Relaxed structures: Imm2 Cu2SnTe3(010) on Fm-3m TiC(100)

3 cells of Cu2SnTe3(010) on 8 of TiC(100), with [100] along [001]; the film is strained by −0.5% and −4.5% in the plane and +2.8% along its normal. The learned potential PET-MAD placed the film on the substrate, for up to three pairs of terminations. DFT then relaxed up to 6 Å on each side of the interface, with the rest of the substrate held and the rest of the film rigid, and the same atoms of each slab alone.

The interface (48 C, 12 Cu, 6 Sn, 18 Te and 48 Ti atoms), relaxed in r2SCAN+rVV10:
132
Lattice="3.0589 3.0589 0 -12.2356 12.2356 0 0 0 38.4" pbc="T T F"
C -0.001 3.059 6.91
C 3.058 3.059 6.91
C -3.06 6.118 6.91
C -0.001 6.118 6.91
C -6.119 9.177 6.91
C -3.06 9.177 6.91
C -9.178 12.236 6.91
C -6.119 12.236 6.91
Ti 1.528 1.53 7.011
Ti -1.531 4.589 7.011
Ti 1.528 4.589 7.011
Ti -4.59 7.648 7.011
Ti -1.531 7.648 7.011
Ti -7.649 10.707 7.011
Ti -4.59 10.707 7.011
Ti -7.649 13.766 7.011
Ti -0.001 0.002 9.1
C 1.528 1.529 9.084
Ti -3.06 3.061 9.1
Ti -0.001 3.061 9.1
C -1.531 4.588 9.084
C 1.528 4.588 9.084
Ti -6.119 6.12 9.1
Ti -3.06 6.12 9.1
C -4.59 7.647 9.084
C -1.531 7.647 9.084
Ti -9.178 9.178 9.1
Ti -6.119 9.178 9.1
C -7.649 10.706 9.084
C -4.59 10.706 9.084
Ti -9.178 12.237 9.1
C -7.649 13.764 9.084
Ti -1.53 1.532 11.245
Ti 1.528 1.532 11.245
C 0 3.058 11.237
C 3.059 3.058 11.237
Ti -4.589 4.591 11.245
Ti -1.53 4.591 11.245
C -3.059 6.117 11.237
C 0 6.117 11.237
Ti -7.648 7.649 11.245
Ti -4.589 7.65 11.245
C -6.118 9.176 11.237
C -3.059 9.176 11.237
Ti -10.707 10.708 11.245
Ti -7.648 10.708 11.245
C -9.177 12.235 11.237
C -6.118 12.235 11.237
Ti 0 0.004 13.396
C -1.529 1.534 13.417
C 1.528 1.531 13.408
Ti -3.056 3.059 13.394
Ti -0.001 3.064 13.395
C -4.585 4.588 13.408
C -1.527 4.591 13.411
Ti -6.119 6.12 13.391
Ti -3.057 6.117 13.392
C -7.649 7.648 13.398
C -4.59 7.647 13.412
Ti -9.179 9.179 13.396
Ti -6.121 9.177 13.391
C -7.65 10.707 13.42
Ti -9.178 12.237 13.394
C -7.649 13.766 13.406
Ti -1.526 1.536 15.543
Ti 1.525 1.54 15.526
Ti -4.588 4.591 15.524
Ti -1.521 4.59 15.543
Ti -4.583 7.641 15.528
Ti -7.656 10.71 15.54
Ti -4.59 10.7 15.531
Ti -7.654 13.768 15.543
C -0.004 0.008 15.579
C -3.054 3.062 15.585
C 0.005 3.063 15.588
C -3.057 6.12 15.581
C -6.118 9.178 15.572
C -3.052 9.168 15.569
C -9.18 12.239 15.579
C -6.122 12.237 15.592
C -7.629 7.639 17.618
Ti -3.029 9.146 17.634
Ti -6.119 9.172 17.629
Ti -9.208 12.264 17.648
Ti -0.013 0.023 17.658
C 1.523 1.539 17.732
Ti 0.041 3.034 17.659
Ti -3.074 3.088 17.65
C -4.585 4.592 17.741
C -1.532 4.611 17.683
Ti -3.073 6.134 17.652
Ti -6.111 12.224 17.673
C -7.658 13.773 17.652
C -1.503 1.52 17.789
C -4.576 7.626 17.758
C -7.647 10.694 17.798
Cu -1.631 1.796 19.745
Cu -4.8 7.752 19.716
Te -1.373 4.524 19.833
Te -4.535 10.531 19.833
Cu -8.005 10.929 19.758
Te -7.744 13.766 19.806
Sn -1.404 7.063 22.036
Sn 1.97 1.979 22.08
Te -4.331 6.98 22.15
Te -0.981 1.816 22.325
Te -8.256 10.682 22.481
Sn -5.405 10.841 22.624
Cu -5.198 7.548 24.521
Cu -1.563 3.229 24.59
Te -0.998 5.747 24.602
Cu -9.595 11.483 24.625
Te -9.002 13.946 24.666
Te -4.509 9.911 25.028
Te -0.231 2.211 26.611
Te -4.31 6.289 26.611
Te -8.388 10.368 26.611
Cu 2.219 2.818 26.726
Cu -1.859 6.897 26.726
Cu -5.938 10.976 26.726
Sn -1.208 3.192 29.042
Te -0.974 6.017 28.951
Sn -5.287 7.271 29.042
Te -5.053 10.096 28.951
Sn -9.366 11.35 29.042
Te -9.131 14.175 28.951
Cu 1.888 3.16 30.786
Cu -2.191 7.239 30.786
Cu -6.269 11.317 30.786
Te -0.384 2.372 31.529
Te -4.462 6.451 31.529
Te -8.541 10.53 31.529

The strained slab of Imm2 Cu2SnTe3(010) alone (12 Cu, 6 Sn and 18 Te atoms), relaxed in r2SCAN+rVV10:
36
Lattice="3.0589 3.0589 0 -12.2356 12.2356 0 0 0 25.6" pbc="T T F"
Te -0.888 5.947 6.953
Te -4.966 10.025 6.953
Te -9.045 14.104 6.953
Cu -1.687 3.687 7.722
Cu -5.766 7.766 7.722
Cu -9.844 11.844 7.722
Sn 2.337 2.719 9.42
Sn -1.742 6.798 9.42
Sn -5.82 10.876 9.42
Te -0.489 2.486 9.567
Te -4.567 6.565 9.566
Te -8.646 10.643 9.567
Cu -1.376 3.371 11.787
Te -0.766 5.82 11.839
Cu -5.454 7.45 11.787
Te -4.844 9.898 11.839
Cu -9.533 11.528 11.787
Te -8.923 13.977 11.839
Te -0.241 2.232 13.752
Te -4.32 6.311 13.752
Te -8.398 10.389 13.752
Cu 2.209 2.84 13.866
Cu -1.869 6.918 13.866
Cu -5.948 10.997 13.866
Te -0.984 6.039 16.091
Te -5.062 10.117 16.091
Te -9.141 14.196 16.091
Sn -1.218 3.214 16.183
Sn -5.296 7.292 16.183
Sn -9.375 11.371 16.183
Cu 1.878 3.182 17.927
Cu -2.2 7.26 17.927
Cu -6.279 11.339 17.927
Te -0.393 2.394 18.67
Te -4.472 6.472 18.67
Te -8.55 10.551 18.67
